Relaxed surfaces of CdSe (F-43m)

Miller indices refer to the conventional cell with roughly a = 6.1 Å. A slab's termination, or an adsorbate's site, needn't be the most stable one. Unless it was free, the lattice is the bulk crystal's, which may come from another functional.

A (110) slab (7 Cd and 7 Se atoms), relaxed in r2SCAN:
14
Lattice="4.3373 0 0 0 6.1339 0 0 0 27.392" pbc="T T F"
Se 2.169 1.581 7.01
Cd 0 0.361 7.715
Cd 2.169 2.969 9.244
Se 0 4.512 9.399
Se 2.169 1.477 11.493
Cd 0 6.065 11.566
Cd 2.169 2.966 13.696
Se 0 4.506 13.696
Cd 0 6.065 15.826
Se 2.169 1.477 15.899
Se 0 4.512 17.993
Cd 2.169 2.969 18.148
Cd 0 0.361 19.677
Se 2.169 1.581 20.382

A (100) slab (10 Cd and 10 Se atoms), relaxed in r2SCAN:
20
Lattice="6.1339 0 0 0 6.1339 0 0 0 29.7148" pbc="T T F"
Cd 0 0 8.515
Se 1.731 1.729 8.668
Se 4.403 4.405 8.668
Cd 3.067 0 10.244
Cd 0 3.067 10.237
Se 4.624 1.515 11.791
Se 1.51 4.619 11.791
Cd 3.067 3.067 13.287
Cd 0 0 13.362
Se 1.559 1.533 14.857
Se 4.575 4.6 14.857
Cd 3.067 0 16.428
Cd 0 3.067 16.353
Se 4.624 1.552 17.924
Se 1.51 4.582 17.924
Cd 0 0 19.478
Cd 3.067 3.067 19.471
Se 1.731 1.338 21.046
Se 4.403 4.796 21.046
Cd 0 3.067 21.2

A (331) slab (11 Cd and 11 Se atoms), relaxed in r2SCAN with the first 10 atoms held:
22
Lattice="4.3373 0 0 2.1687 9.453 0 0 0 28.804" pbc="T T F"
Se 2.169 2.488 11.412
Cd 4.337 0.995 11.763
Se 4.337 5.97 12.819
Cd 2.169 4.478 13.171
Se 0 0 14.226
Cd 4.337 7.96 14.578
Se 2.169 3.483 15.633
Cd 4.337 1.99 15.985
Se 4.337 6.965 17.041
Cd 2.169 5.473 17.392
Se 2.169 1.492 7.11
Cd 4.337 0.502 8.055
Se 4.337 4.979 8.417
Cd 2.169 3.545 8.797
Se 2.169 8.369 10.148
Cd 4.337 6.81 10.19
Se 4.337 0.903 18.459
Cd 4.337 8.86 18.883
Cd 4.337 3.141 19.649
Se 2.169 4.525 20.01
Cd 2.169 6.914 21.098
Se 4.337 8.228 21.475

A (211) slab (24 Cd and 24 Se atoms), relaxed in r2SCAN with the first 16 atoms held:
48
Lattice="8.6747 0 0 0 10.6242 0 0 0 28.1529" pbc="T T F"
Se 0 4.427 12.198
Se 4.337 4.427 12.198
Cd 0 7.083 12.198
Cd 4.337 7.083 12.198
Se 2.169 0.885 13.45
Se 6.506 0.885 13.45
Cd 2.169 3.541 13.45
Cd 6.506 3.541 13.45
Cd 0 0 14.702
Cd 4.337 0 14.702
Se 0 7.968 14.702
Se 4.337 7.968 14.702
Se 2.169 4.427 15.955
Se 6.506 4.427 15.955
Cd 2.169 7.083 15.955
Cd 6.506 7.083 15.955
Se 0.003 7.633 6.911
Se 4.34 7.633 6.911
Se 2.168 4.092 8.227
Se 6.505 4.092 8.227
Cd 2.172 6.673 8.191
Cd 6.509 6.673 8.191
Cd 0.005 9.615 8.325
Cd 4.343 9.615 8.325
Cd 4.336 3.779 9.605
Cd 8.674 3.779 9.605
Se 0.008 0.914 9.875
Se 4.346 0.914 9.875
Se 2.171 7.855 10.786
Se 6.508 7.855 10.786
Cd 2.178 10.493 11.051
Cd 6.515 10.493 11.051
Se 0.116 0.848 17.23
Se 4.453 0.848 17.23
Cd 0.002 3.524 17.248
Cd 4.34 3.524 17.248
Se 2.543 7.935 18.472
Se 6.88 7.935 18.472
Cd 2.288 0.015 18.577
Cd 6.625 0.015 18.577
Cd 0.53 6.533 19.163
Cd 4.868 6.533 19.163
Se 3.634 4.39 19.679
Se 7.972 4.39 19.679
Cd 0.245 2.174 20.64
Cd 4.583 2.174 20.64
Se 2.354 0.795 21.079
Se 6.691 0.795 21.079
